Relaxed structures from a DFT study of one HCl molecule in hydrogenated amorphous silicon carbonitride (SiCN:H) with 21% H (modelled as Si46N32C26H28)

They can include metastable forms, forms that only their symmetry keeps from distorting, and reference structures, such as a clean host or a free molecule. Many lattices were held, and may come from another functional. Learned potentials proposed many of the starting structures, and made any amorphous part.

A cell of the film with one added HCl (26 C, 1 Cl, 29 H, 32 N and 46 Si atoms), relaxed in r2SCAN+rVV10:
134
Lattice="11.2932 -0.0652 0.0186 -0.0687 11.1147 0.2766 0.0202 0.2723 11.0325" pbc="T T T"
N 8.818 1.579 0.222
C 5.496 1.43 0.431
N 8.247 5.83 0.427
Si 1.47 2.762 0.488
N 2.674 10.988 0.538
Si 6.935 9.143 0.64
C 5.251 9.829 0.741
Si 9.904 2.872 0.804
C 4.564 4.483 0.838
Si 2.942 5.459 0.906
N 11.088 10.872 0.918
H 10.855 7.331 0.985
N 11.214 6.404 1.205
Si 4.335 8.236 1.164
H 9.201 8.96 1.301
C 8.534 9.839 1.34
C 6.008 7.339 1.409
N 0.107 2.335 1.509
Si 4.578 2.729 1.498
C 2.822 2.252 1.581
Si 5.733 0.113 1.776
Si 2.799 0.456 1.929
Si 5.652 5.383 1.93
H 10.603 4.291 2.129
Si 8.381 5.363 2.105
Si 0.031 0.688 2.173
C 9.596 3.941 2.287
N 7.004 4.386 2.329
H 2.498 2.752 2.504
N 7.052 0.341 2.713
N 3.528 8.323 2.719
C 2.267 5.756 2.822
Si 0.406 6.25 2.814
N 1.45 0.122 2.943
Si 8.445 10.722 3.044
N 8.061 6.853 3.062
C 4.205 11.123 3.136
C 5.068 2.744 3.323
Si 6.334 7.338 3.284
C 9.935 0.749 3.36
H 11.214 4.936 3.381
C 5.049 5.982 3.506
Si 6.849 3.243 3.639
Si 9.797 2.645 3.662
Si 3.491 6.876 3.672
Si 4.127 9.47 3.848
H 1.773 3.2 3.932
C 10.753 7.318 4.068
H 11.192 8.325 4.144
N 5.796 8.815 4.102
Si 4.61 1.169 4.274
N 8.223 2.565 4.31
Si 4.833 4.335 4.347
Si 2.194 4.561 4.303
Si 8.885 7.596 4.367
C 8.586 9.556 4.668
Si 1.805 11.039 4.922
N 6.331 4.14 4.99
N 2.879 9.655 5.089
Si 6.74 9.802 5.207
C 3.02 1.243 5.306
C 5.917 0.317 5.36
H 2.598 2.236 5.427
N 10.522 3.038 5.355
N 3.559 4.458 5.443
N 1.082 5.205 5.352
Si 9.736 11.031 5.36
H 6.735 1.021 5.533
N 3.493 7.142 5.461
Si 0.076 6.59 5.598
N 7.875 6.776 5.618
Si 8.869 2.66 5.91
H 0.31 0.976 6.012
Si 7.045 5.232 5.977
C 0.227 11.029 5.972
H 3.265 0.899 6.323
H 7.597 7.447 6.341
Si 2.653 8.425 6.279
H 5.465 0.137 6.35
N 8.935 0.907 6.401
Si 0.265 4.123 6.403
H 6.677 9.135 6.544
H 8.989 9.112 6.472
N 8.194 4.102 6.567
Si 3.902 5.831 6.558
C 0.938 7.877 6.56
H 0.215 8.661 6.763
H 0.37 10.484 6.911
N 5.679 5.716 7.025
C 10.693 5.554 7.101
Si 9.242 4.714 7.725
Cl 9.327 8.723 7.713
N 1.174 3.614 7.948
Si 0.827 6.581 7.869
H 6.781 7.816 8.017
Si 8.885 1.107 8.142
C 2.695 6.019 8.087
C 3.208 8.845 8.086
H 4.307 8.889 8.197
C 9.671 2.821 8.315
Si 6.596 6.399 8.322
H 2.857 9.867 8.299
H 4.545 3.369 8.362
H 6.486 1.038 8.516
N 8.198 5.689 8.685
N 7.345 1.241 9.024
Si 2.509 4.427 8.97
H 4.332 0.383 9.154
H 9.028 2.949 9.19
Si 11.285 3.049 9.155
N 4.171 3.795 9.215
H 10.351 10.542 9.203
Si 2.591 7.527 9.347
H 7.973 8.846 9.514
C 0.689 7.21 9.565
H 1.057 10.635 9.618
N 9.638 11.175 9.55
H 0.027 8.077 9.677
N 5.89 6.196 9.856
N 1.056 2.089 10.097
Si 5.412 4.547 10.23
Si 8.435 4.929 10.217
N 7.031 3.805 10.323
N 7.367 8.559 10.272
C 10.299 4.352 10.408
Si 1.206 0.408 10.523
Si 4.416 0.345 10.639
Si 7.171 2.104 10.56
H 4.357 6.994 10.555
C 1.79 4.749 10.821
Si 0.25 5.817 10.761
Si 6.949 7.069 10.939
Si 9.566 0.236 11.004
C 3.425 7.376 11.023

A cell of the film with one added HCl (26 C, 1 Cl, 29 H, 32 N and 46 Si atoms), relaxed in r2SCAN+rVV10:
134
Lattice="11.2932 -0.0652 0.0186 -0.0687 11.1147 0.2766 0.0202 0.2723 11.0325" pbc="T T T"
N 8.841 1.572 0.219
C 5.482 1.451 0.428
N 8.255 5.842 0.419
Si 1.47 2.782 0.502
N 2.678 11.003 0.534
Si 6.941 9.163 0.587
C 5.254 9.839 0.708
Si 9.907 2.87 0.811
C 4.545 4.503 0.86
Si 2.925 5.476 0.914
N 11.091 10.879 0.894
H 10.784 7.33 1.009
Si 4.332 8.254 1.149
N 11.171 6.412 1.217
H 9.197 8.951 1.266
C 8.537 9.836 1.299
C 6.008 7.355 1.382
N 0.108 2.34 1.516
Si 4.578 2.747 1.521
C 2.823 2.265 1.596
Si 5.732 0.121 1.756
Si 2.799 0.465 1.926
Si 5.644 5.404 1.916
Si 8.377 5.367 2.102
Si 0.023 0.688 2.163
H 10.596 4.285 2.151
C 9.585 3.936 2.295
N 6.995 4.384 2.266
H 2.491 2.748 2.525
N 7.069 0.371 2.648
N 3.52 8.349 2.703
C 2.248 5.774 2.82
Si 0.39 6.258 2.816
N 1.444 0.118 2.925
Si 8.443 10.717 3.013
N 8.044 6.837 3.098
C 4.21 11.128 3.124
Si 6.325 7.351 3.25
C 9.932 0.743 3.354
C 5.088 2.76 3.357
H 11.202 4.945 3.392
C 5.023 6.02 3.471
Si 6.868 3.274 3.611
Si 9.785 2.628 3.666
Si 3.469 6.902 3.656
Si 4.128 9.48 3.847
H 1.784 3.211 3.942
C 10.763 7.33 4.063
H 11.222 8.326 4.146
N 5.792 8.797 4.096
Si 4.627 1.156 4.274
N 8.205 2.551 4.314
Si 4.865 4.386 4.332
Si 2.199 4.576 4.301
Si 8.902 7.641 4.362
C 8.588 9.562 4.591
N 6.421 4.324 4.865
Si 1.788 11.044 4.905
N 2.857 9.656 5.074
Si 6.775 9.745 5.193
C 5.934 0.231 5.303
C 3.021 1.227 5.289
Si 9.707 10.984 5.349
H 2.636 2.232 5.437
N 10.516 3.031 5.359
N 3.581 4.488 5.424
N 1.088 5.208 5.365
H 6.757 0.923 5.488
N 3.457 7.16 5.464
Si 0.058 6.583 5.598
N 7.998 6.839 5.685
Si 8.858 2.647 5.912
Si 7.137 5.308 5.938
H 0.276 0.97 5.989
C 0.209 11.02 5.961
H 3.264 0.859 6.299
Si 2.606 8.447 6.279
N 8.923 0.893 6.404
Si 0.261 4.119 6.403
N 8.207 4.115 6.549
Si 3.87 5.847 6.548
H 7.851 7.482 6.468
H 6.77 9.113 6.546
C 0.877 7.892 6.581
H 5.42 11.162 6.573
H 0.111 8.645 6.789
H 0.379 10.487 6.903
N 5.702 5.654 7.022
Cl 5.486 2.517 7.074
C 10.686 5.547 7.107
H 5.593 3.847 7.212
Si 9.244 4.692 7.732
Si 0.807 6.578 7.878
N 1.161 3.625 7.96
H 6.791 7.783 7.986
Si 8.893 1.066 8.146
C 2.682 6.034 8.096
C 3.171 8.863 8.083
H 4.272 8.899 8.184
C 9.658 2.796 8.328
Si 6.602 6.372 8.328
H 2.831 9.887 8.3
H 6.534 0.949 8.606
H 4.359 3.04 8.716
N 8.201 5.678 8.687
Si 2.474 4.45 9
H 4.315 0.414 9.146
N 7.394 1.131 9.116
H 9.016 2.926 9.202
Si 11.273 3.056 9.166
H 10.532 10.662 9.202
N 4.088 3.812 9.324
Si 2.565 7.546 9.351
N 9.651 11.079 9.499
C 0.66 7.217 9.57
H 8.12 8.808 9.579
H 1.078 10.671 9.603
H -0.01 8.082 9.66
N 5.885 6.187 9.856
N 1.06 2.109 10.105
Si 8.426 4.92 10.224
N 7.382 8.554 10.224
N 7.02 3.792 10.316
Si 5.389 4.541 10.26
C 10.285 4.353 10.41
Si 1.218 0.429 10.522
H 4.339 7.001 10.545
Si 4.412 0.367 10.629
Si 7.184 2.089 10.583
C 1.754 4.779 10.846
Si 0.218 5.832 10.776
Si 6.955 7.073 10.927
Si 9.571 0.22 10.97
C 3.413 7.39 11.019

A cell of the film with one added HCl (26 C, 1 Cl, 29 H, 32 N and 46 Si atoms), relaxed in r2SCAN+rVV10:
134
Lattice="11.2786 -0.0256 -0.1867 -0.0251 11.1966 0.0234 -0.1869 0.023 10.8884" pbc="T T T"
N 6.58 1.05 0.205
Si 1.903 2.619 0.235
Si 4.716 0.848 0.316
Si 3.654 5.733 0.262
Si 0.455 4.681 0.523
Si 7.071 5.449 0.481
H 2.445 7.993 0.504
C 0.859 1.093 0.652
C 3.48 7.675 0.692
Si 9.096 2.982 0.912
H 1.529 0.273 0.976
N 7.673 3.917 1.001
C 2.298 4.422 1.002
Si 6.97 8.335 1.036
N 7.683 9.946 1.015
H 5.194 4.144 1.053
C 5.262 5.251 1.119
N 10.445 4.041 1.376
N 7.802 6.832 1.415
H 10.449 10.41 1.385
Cl 0.11 8.046 1.543
Si 10.713 0.645 1.614
H 4.538 0.943 1.773
H 7.125 3.626 1.808
Si 7.507 0.227 1.864
C 8.947 1.414 1.964
H 10.634 7.151 2.033
N 5.777 8.514 2.255
H 2.576 1.286 2.362
Si 4.067 8.217 2.402
Si 2.633 3.938 2.776
Si 10.516 4.515 3.036
Si 5.188 5.478 2.99
C 2.727 2.082 3.082
Si 8.122 6.417 3.1
N 9.894 6.138 3.343
H 9.448 8.998 3.316
N 3.394 9.578 3.381
C -0.048 1.053 3.507
N 6.952 5.129 3.481
N 4.175 6.888 3.469
H 3.658 1.896 3.613
Si 9.57 1.803 3.707
C 1.006 4.177 3.739
N 4.08 4.351 3.682
C 6.739 10.803 3.672
Si 6.565 8.857 3.772
N 9.339 3.533 3.891
Si 1.178 2.278 4.058
C 10.032 9.008 4.248
Si 4.754 10.429 4.297
H 7.098 2.731 4.47
C 7.62 7.52 4.487
Si 10.757 10.749 4.525
Si 7.783 4.026 4.591
Si 10.603 7.223 4.598
Si 2.541 9.626 5.015
H 5.538 2.963 5.122
Si 4.316 7.417 5.115
C 5.39 8.916 5.128
C 9.399 0.718 5.207
N 0.91 6.853 5.181
Si 1.193 5.149 5.287
Si 7.688 0.031 5.361
H 5.904 1.22 5.362
H 10.553 3.764 5.432
Si 4.202 4.639 5.411
C 3.632 11.163 5.532
Si 8.798 8.421 5.598
N 5.174 6.022 5.699
C 0.959 10.415 5.676
N 1.349 2.126 5.761
H 4.111 2.432 5.886
C 4.95 3.137 6.029
Si 6.826 6.394 5.973
Si 2.046 0.631 6.101
N 6.591 1.101 6.104
C 11.113 4.417 6.118
N 2.714 5.015 6.119
C 2.965 8.157 6.124
N 9.777 7.052 6.186
C 7.864 4.879 6.332
C 7.905 9.759 6.532
Si 6.231 9.027 6.714
Si 9.688 5.363 6.816
Si 1.445 7.439 6.809
H 3.568 8.583 6.938
Si 9.774 1.008 7.026
Si 0.714 3.026 7.081
Si 5.903 2.183 7.277
N 6.687 7.472 7.34
Si 3.986 11.003 7.331
H 8.449 1.268 7.561
Si 0.625 10.244 7.555
N 5.089 9.774 7.706
N 10.762 2.178 7.762
N 0.662 8.582 7.834
N 10.261 10.711 7.804
C 2.178 0.174 7.933
Si 2.638 4.978 7.895
N 1.402 6.158 7.98
C 4.643 1.284 8.18
C 2.15 3.261 8.194
Si 8.681 10.023 8.216
Si 7.742 4.386 8.267
H -0.138 8.208 8.346
N 9.47 4.563 8.426
N 6.988 2.795 8.495
H 5.377 9.867 8.666
Si 2.971 1.708 8.753
H 4.368 6.367 8.926
H 1.153 6.518 8.897
H 5.143 0.788 9.011
Si 7.228 7.483 8.988
N 8.731 8.441 8.969
Si 10.215 3.131 9.101
H 1.608 3.552 9.103
H 3.481 8.587 9.121
H 6.005 5.693 9.24
N 7.63 11.081 9.238
H 4.559 4.637 9.321
C 3.832 5.463 9.254
C 7.076 5.68 9.486
Si 7.535 1.589 9.7
H 9.219 8.442 9.871
N 9.039 2.38 10.169
N 0.338 3.472 10.233
C 6.152 8.414 10.186
Si 4.302 8.742 10.339
H 0.394 0.845 10.503
N 3.189 1.839 10.5
Si 6.541 10.365 10.467
N 4.708 10.445 10.658
H -0.069 6.022 10.85

A cell of the film with one added HCl (26 C, 1 Cl, 29 H, 32 N and 46 Si atoms), relaxed in r2SCAN+rVV10:
134
Lattice="11.2786 -0.0256 -0.1867 -0.0251 11.1966 0.0234 -0.1869 0.023 10.8884" pbc="T T T"
N 6.582 1.044 0.202
Si 1.892 2.643 0.225
H 0.129 6.098 0.205
Si 4.709 0.85 0.319
Si 3.658 5.724 0.268
Si 7.069 5.446 0.473
H 2.448 7.972 0.544
C 0.831 1.106 0.628
Si 0.453 4.704 0.581
C 3.486 7.656 0.706
H 11.048 9.6 0.699
H 1.519 0.292 0.924
Si 9.093 2.98 0.91
N 7.674 3.914 1
C 2.303 4.415 1.014
Si 6.97 8.329 1.024
N 7.693 9.939 1
H 5.2 4.13 1.052
C 5.264 5.237 1.118
N 10.451 4.003 1.397
N 7.798 6.827 1.402
H 10.456 10.414 1.532
Si 10.721 0.702 1.639
H 4.54 0.961 1.775
H 7.143 3.651 1.828
Si 7.5 0.22 1.851
C 8.948 1.4 1.959
N 5.782 8.52 2.247
H 2.564 1.28 2.368
Si 4.079 8.212 2.401
Si 2.639 3.927 2.782
Si 10.504 4.509 3.049
Si 5.194 5.47 2.987
C 2.726 2.073 3.09
Si 8.137 6.412 3.088
H 9.444 8.997 3.286
N 9.872 6.1 3.37
N 3.395 9.577 3.372
C -0.046 1.074 3.52
N 6.953 5.128 3.474
N 4.184 6.882 3.464
H 3.661 1.881 3.612
Si 9.561 1.8 3.715
C 1.006 4.17 3.741
N 4.083 4.345 3.683
C 6.738 10.807 3.661
Si 6.569 8.858 3.763
N 9.328 3.515 3.896
Si 1.184 2.288 4.073
C 10.047 9.005 4.206
Si 4.755 10.429 4.288
H 7.082 2.738 4.472
C 7.624 7.522 4.47
Si 10.756 10.749 4.521
Si 7.777 4.027 4.589
Si 10.6 7.205 4.551
Si 2.544 9.627 5.008
H 5.527 2.954 5.126
N 0.909 6.843 5.15
Si 4.32 7.414 5.106
C 5.39 8.916 5.114
C 9.399 0.714 5.208
Si 1.192 5.142 5.282
Si 7.685 0.031 5.354
H 5.898 1.216 5.364
H 10.551 3.76 5.436
Si 4.202 4.637 5.412
C 3.636 11.161 5.531
Si 8.809 8.417 5.576
N 5.175 6.019 5.691
C 0.963 10.424 5.663
N 1.352 2.129 5.774
H 4.1 2.433 5.898
C 4.943 3.134 6.035
Si 6.826 6.396 5.959
Si 2.051 0.631 6.1
N 6.588 1.097 6.104
C 11.111 4.416 6.118
N 2.713 5.012 6.118
C 2.964 8.153 6.107
N 9.783 7.054 6.163
C 7.861 4.882 6.325
C 7.907 9.754 6.511
Si 6.231 9.024 6.698
Si 9.684 5.374 6.802
Si 1.44 7.431 6.771
H 3.56 8.575 6.929
Si 9.773 1.014 7.03
Si 0.711 3.03 7.09
Si 5.9 2.178 7.279
N 6.669 7.469 7.326
Si 3.988 10.998 7.332
Si 0.619 10.242 7.543
H 8.447 1.277 7.555
N 5.088 9.765 7.696
N 10.759 2.186 7.776
N 0.634 8.573 7.766
N 10.257 10.713 7.793
C 2.177 0.166 7.931
Si 2.633 4.981 7.894
N 1.402 6.165 7.964
H 11.109 8.17 8.078
C 4.641 1.279 8.185
C 2.148 3.261 8.201
Si 8.676 10.018 8.198
Si 7.734 4.391 8.256
N 9.461 4.583 8.42
N 6.989 2.796 8.491
H 5.363 9.808 8.664
Si 2.966 1.702 8.754
H 4.358 6.369 8.933
H 1.146 6.539 8.874
N 8.702 8.431 8.929
H 5.139 0.779 9.014
Si 7.207 7.479 8.972
Si 10.209 3.161 9.103
H 1.614 3.563 9.111
H 3.453 8.604 9.134
H 5.99 5.683 9.235
N 7.629 11.08 9.228
H 4.55 4.637 9.318
C 3.823 5.462 9.257
C 7.062 5.677 9.477
Si 7.539 1.589 9.693
H 9.258 8.388 9.786
N 9.041 2.387 10.166
N 0.328 3.543 10.235
C 6.136 8.414 10.177
Si 4.284 8.743 10.35
H 0.347 0.869 10.483
N 3.173 1.836 10.504
Si 6.536 10.362 10.456
N 4.701 10.446 10.668
Cl 0.186 8.947 10.82

A cell of the film with one added HCl (26 C, 1 Cl, 29 H, 32 N and 46 Si atoms), relaxed in r2SCAN+rVV10:
134
Lattice="10.6766 -0.1583 -0.1676 -0.1569 11.6929 0.0446 -0.16 0.0459 11.3852" pbc="T T T"
Si 6.533 5.173 0.198
H 1.858 7.642 0.209
Si 3.739 9.562 0.194
C 6.695 11.18 0.192
H 2.108 1.522 0.319
H 1.218 4.834 0.336
C 3.671 11.355 0.321
H 7.454 0.37 0.445
Si 4.679 2.995 0.504
N 5.627 6.679 0.459
H 9.04 4.609 0.663
H 1.42 11.094 0.799
H 10.504 6.997 1.269
C 9.46 7.334 1.275
H 6.962 3.121 1.385
C 6.132 3.839 1.373
Si 9.348 9.149 1.445
N 4.899 9.09 1.545
Cl 9.584 3.837 1.644
H 9.857 0.642 1.695
N 3.853 2.126 1.762
Si 6.156 10.333 1.817
Si 3.955 0.404 2.024
H 8.924 6.696 1.976
Si 4.991 7.396 1.961
H 2.612 8.051 1.982
Si 1.036 11.161 2.206
H 2.613 6.34 2.308
H 0.52 1.84 2.409
H 5.904 4.102 2.408
C 7.752 9.536 2.393
C 0.06 0.852 2.515
C 3.143 7.272 2.539
N 0.09 9.728 2.457
H 6.265 0.869 2.619
H 3.898 2.652 2.641
H 6.937 6.066 2.7
C 5.642 0.025 2.974
H 3.845 4.828 2.987
H 8.068 10.348 3.083
N 2.527 11.49 3.14
C 6.282 6.741 3.268
Si 7.389 8.266 3.713
H 1.399 4.35 3.796
Si 10.399 8.969 3.852
N 3.922 4.85 4.001
Si 10.267 0.41 4.09
H 8.578 1.953 4.076
H 0.959 8.392 4.233
N 9.059 7.876 4.258
N 8.691 0.99 4.398
Si 2.931 7.685 4.379
H 1.418 1.997 4.675
Si 5.227 5.85 4.661
N 9.991 10.403 4.674
H 6.231 1.999 4.792
Si 2.332 4.94 4.791
Si 2.962 11.185 4.82
N 6.463 9.133 4.902
Si 5.861 0.57 4.97
C 3.286 9.39 5.097
N 0.662 1.61 5.238
N 1.801 6.588 5.196
N 4.384 7.203 5.166
H 7.529 6.552 5.612
Si 4.92 8.726 5.594
N 4.258 0.503 5.709
Si 8.777 7.281 5.867
N 1.75 11.146 6.011
Si 8.636 0.861 6.124
H 9.439 3.021 6.145
H 2.102 2.988 6.184
C 2.496 3.988 6.343
Si 9.982 9.86 6.346
C 7.077 -0.079 6.437
C 5.564 5.238 6.41
Si 7.007 9.713 6.465
H 6.52 4.716 6.569
N 9.953 6.275 6.647
Si 0.867 7.082 6.582
N 0.643 8.814 6.6
Si 2.164 9.617 6.581
Si 1.044 0.706 6.67
N 8.802 2.485 6.736
C 8.553 8.841 6.937
C 10.06 -0.115 6.954
Si 4.291 3.981 7.037
H 7.705 5.999 7.324
C 5.554 8.841 7.345
Si 4.125 1.005 7.496
N 4.966 2.499 7.668
Si 5.578 6.867 7.712
Si 2.058 4.736 8.034
C 2.191 1.01 8.185
C 7.341 6.518 8.208
Si 6.956 0.326 8.298
C 1.454 6.478 8.252
C 2.786 9.537 8.326
Si 8.926 2.718 8.447
Si 10.245 5.996 8.41
N 3.648 4.577 8.463
Si 8.245 8.052 8.615
Si 4.6 9.809 8.613
Si 9.846 -0.085 8.75
N 9.131 4.446 8.791
C 5.02 11.613 8.775
N 7.365 1.967 8.885
N 10.131 1.594 9.111
Si 1.943 11.028 9.11
N 8.079 11.064 9.135
C 4.423 6.928 9.249
Si 2.612 7.766 9.199
Si 5.846 2.706 9.265
N 1.256 3.849 9.254
Si 1.143 2.141 9.408
Si 7.652 5.154 9.37
C 9.803 7.482 9.532
N 0.318 10.679 9.507
Si 4.379 5.16 9.81
C 6.057 4.419 9.855
C 7.292 8.394 10.24
N 4.701 9.337 10.3
Si 0.064 9.196 10.426
Si 5.54 7.851 10.455
Si 5.114 0.229 10.643
N 5.079 1.97 10.639
Si 7.759 10.167 10.593
Si 1.88 3.939 10.929
C 1.916 8.526 10.914
N 1.618 2.253 11.045
N 7.969 5.627 11.028
Si 8.613 7.217 10.983
N 3.557 4.353 11.163
N 9.391 9.804 11.239

A cell of the film with one added HCl (26 C, 1 Cl, 29 H, 32 N and 46 Si atoms), relaxed in r2SCAN+rVV10:
134
Lattice="10.6766 -0.1583 -0.1676 -0.1569 11.6929 0.0446 -0.16 0.0459 11.3852" pbc="T T T"
H 2.204 1.451 0.244
Si 6.578 5.179 0.198
H 1.851 7.651 0.213
Si 3.738 9.567 0.197
C 6.697 11.181 0.199
C 3.672 11.361 0.325
H 1.209 4.72 0.43
H 7.45 0.373 0.456
Si 4.714 3 0.518
N 5.637 6.677 0.466
H 1.416 11.099 0.795
H 10.465 6.952 1.302
C 9.441 7.343 1.272
H 7.013 3.12 1.366
C 6.18 3.839 1.375
Si 9.347 9.155 1.443
N 4.894 9.09 1.549
H 9.831 0.601 1.685
N 3.88 2.133 1.772
Si 6.153 10.331 1.821
H 8.828 6.71 1.908
Si 3.958 0.409 2.028
Si 4.988 7.393 1.959
H 2.607 8.038 1.983
Si 1.032 11.17 2.201
H 2.619 6.327 2.314
H 0.469 1.848 2.391
H 5.969 4.092 2.417
C 7.753 9.536 2.401
C 0.032 0.849 2.505
C 3.143 7.264 2.542
N 0.094 9.729 2.456
H 6.263 0.865 2.626
H 3.925 2.655 2.653
H 6.915 6.061 2.703
C 5.641 0.021 2.981
H 3.855 4.814 3.003
H 8.061 10.349 3.092
N 2.521 11.502 3.138
C 6.272 6.743 3.272
Cl 9.188 4.634 3.6
Si 7.377 8.261 3.712
H 1.435 4.33 3.793
H 9.284 5.943 3.798
Si 10.405 8.96 3.847
N 3.933 4.844 4.017
Si 10.254 0.401 4.086
H 8.565 1.945 4.088
H 0.958 8.374 4.227
N 9.067 7.827 4.251
N 8.678 0.978 4.397
Si 2.932 7.679 4.38
H 1.403 2.002 4.656
Si 5.231 5.849 4.673
N 9.978 10.387 4.67
H 6.227 2.001 4.793
Si 2.34 4.933 4.802
Si 2.96 11.187 4.817
N 6.467 9.129 4.906
Si 5.86 0.571 4.974
C 3.286 9.39 5.091
N 0.657 1.6 5.222
N 1.795 6.583 5.194
N 4.381 7.201 5.176
H 7.519 6.571 5.616
Si 4.918 8.726 5.598
N 4.256 0.502 5.711
Si 8.763 7.295 5.9
N 1.745 11.144 6.003
Si 8.634 0.865 6.124
H 9.352 3.076 6.109
H 2.1 2.988 6.198
Si 9.986 9.864 6.349
C 7.074 -0.075 6.441
C 2.49 3.989 6.362
C 5.563 5.241 6.423
Si 7.003 9.721 6.468
H 6.517 4.715 6.582
Si 0.867 7.082 6.586
N 0.645 8.815 6.595
Si 2.166 9.618 6.578
Si 1.044 0.71 6.66
N 8.798 2.485 6.73
N 9.949 6.291 6.655
C 10.061 -0.11 6.949
C 8.552 8.858 6.94
Si 4.288 3.985 7.052
H 7.698 6.008 7.312
C 5.551 8.847 7.347
Si 4.127 1.008 7.498
N 4.966 2.501 7.673
Si 5.578 6.87 7.719
Si 2.057 4.738 8.059
C 2.192 1.015 8.174
C 7.343 6.529 8.197
Si 6.957 0.333 8.3
C 1.454 6.481 8.256
C 2.786 9.54 8.326
Si 8.927 2.731 8.436
Si 10.241 6.002 8.413
N 3.648 4.576 8.481
Si 8.243 8.062 8.618
Si 4.601 9.813 8.618
Si 9.848 -0.074 8.747
N 9.131 4.458 8.77
C 5.021 11.617 8.78
N 7.371 1.972 8.885
N 10.134 1.607 9.103
Si 1.942 11.033 9.101
N 8.083 11.075 9.135
Si 2.613 7.769 9.205
Si 5.853 2.71 9.268
N 1.262 3.856 9.292
C 4.426 6.93 9.258
Si 1.149 2.143 9.403
Si 7.654 5.167 9.368
C 9.807 7.499 9.526
N 0.319 10.689 9.504
Si 4.389 5.16 9.826
C 6.063 4.418 9.854
C 7.295 8.411 10.237
N 4.701 9.339 10.305
Si 0.064 9.206 10.426
Si 5.547 7.854 10.463
Si 5.118 0.232 10.648
N 5.092 1.972 10.647
Si 7.762 10.177 10.592
C 1.914 8.534 10.917
N 1.639 2.206 11.039
Si 1.9 3.897 10.963
N 7.963 5.66 10.994
Si 8.617 7.219 10.972
N 3.569 4.347 11.184
N 9.395 9.822 11.242

A cell of the film with one added HCl (26 C, 1 Cl, 29 H, 32 N and 46 Si atoms), relaxed in r2SCAN+rVV10:
134
Lattice="10.6766 -0.1583 -0.1676 -0.1569 11.6929 0.0446 -0.16 0.0459 11.3852" pbc="T T T"
H 2.198 1.457 0.245
Si 6.561 5.178 0.195
H 1.854 7.65 0.213
Si 3.74 9.565 0.194
C 6.695 11.183 0.197
C 3.673 11.361 0.315
Cl 9.16 2.633 0.373
H 1.195 4.725 0.417
H 7.448 0.374 0.453
Si 4.699 3.003 0.511
N 5.62 6.68 0.461
H 1.434 11.063 0.807
H 10.51 6.995 1.25
C 9.464 7.329 1.268
C 6.123 3.873 1.398
Si 9.351 9.142 1.449
H 6.935 3.143 1.484
N 4.894 9.094 1.548
H 9.861 0.56 1.73
N 3.865 2.129 1.762
Si 6.159 10.331 1.816
Si 3.966 0.406 2.024
H 8.924 6.677 1.953
Si 4.985 7.396 1.958
H 2.607 8.056 1.987
Si 1.053 11.139 2.214
H 2.607 6.344 2.31
H 0.492 1.816 2.392
H 5.829 4.18 2.404
C 7.754 9.532 2.393
C 0.073 0.815 2.528
C 3.138 7.276 2.542
N 0.096 9.713 2.466
H 6.281 0.865 2.615
H 3.904 2.655 2.641
H 6.926 6.071 2.696
C 5.652 0.027 2.972
H 3.824 4.83 2.995
H 8.068 10.345 3.084
N 2.546 11.481 3.14
C 6.274 6.741 3.27
Si 7.384 8.264 3.712
H 1.382 4.359 3.811
Si 10.395 8.962 3.859
N 3.907 4.85 4.01
Si 10.278 0.393 4.095
H 8.589 1.939 4.072
N 9.055 7.873 4.257
H 0.954 8.388 4.254
N 8.699 0.975 4.39
Si 2.929 7.686 4.382
H 1.426 1.984 4.671
Si 5.219 5.848 4.664
N 9.993 10.396 4.686
H 6.237 2.001 4.79
Si 2.322 4.945 4.805
Si 2.97 11.181 4.82
N 6.46 9.134 4.9
Si 5.866 0.571 4.964
C 3.284 9.388 5.102
N 0.665 1.611 5.237
N 1.799 6.594 5.204
N 4.381 7.204 5.168
H 7.524 6.557 5.605
Si 4.918 8.726 5.595
N 4.264 0.503 5.706
Si 8.771 7.286 5.868
N 1.754 11.148 6.007
Si 8.641 0.854 6.115
H 9.489 2.999 6.118
H 2.086 2.993 6.194
C 7.08 -0.077 6.431
C 2.48 3.993 6.357
C 5.553 5.237 6.414
Si 9.984 9.86 6.358
Si 7.004 9.714 6.461
H 6.508 4.714 6.577
N 9.951 6.284 6.641
Si 0.865 7.089 6.589
N 0.645 8.82 6.614
Si 2.166 9.62 6.586
Si 1.05 0.706 6.665
N 8.832 2.484 6.707
C 8.55 8.849 6.938
C 10.066 -0.106 6.96
Si 4.278 3.986 7.047
H 7.693 6.016 7.305
C 5.55 8.847 7.344
Si 4.131 1.007 7.492
N 4.956 2.503 7.67
Si 5.572 6.871 7.713
Si 2.049 4.744 8.053
C 2.193 1.011 8.176
C 7.334 6.528 8.193
Si 6.957 0.333 8.287
C 1.447 6.483 8.259
C 2.787 9.544 8.331
Si 8.907 2.751 8.404
Si 10.231 6.008 8.405
N 3.639 4.58 8.474
Si 8.236 8.059 8.616
Si 4.602 9.813 8.617
Si 9.844 -0.085 8.753
N 7.364 1.982 8.838
N 9.119 4.464 8.756
C 5.024 11.618 8.775
N 10.12 1.613 9.144
Si 1.947 11.032 9.119
N 8.079 11.082 9.141
Si 2.611 7.769 9.205
Si 5.849 2.712 9.263
N 1.253 3.851 9.279
C 4.421 6.93 9.252
Si 1.173 2.14 9.389
Si 7.642 5.171 9.368
C 9.799 7.497 9.524
N 0.318 10.692 9.515
C 6.053 4.418 9.85
Si 4.38 5.161 9.82
C 7.291 8.415 10.236
N 4.699 9.338 10.301
Si 0.06 9.201 10.427
Si 5.544 7.853 10.46
Si 5.124 0.233 10.645
N 5.096 1.974 10.645
Si 7.757 10.176 10.597
H 9.611 2.059 10.717
C 1.913 8.532 10.916
N 1.638 2.206 11.029
Si 1.886 3.902 10.955
N 7.934 5.678 10.987
Si 8.61 7.222 10.976
N 3.554 4.346 11.171
N 9.393 9.813 11.246
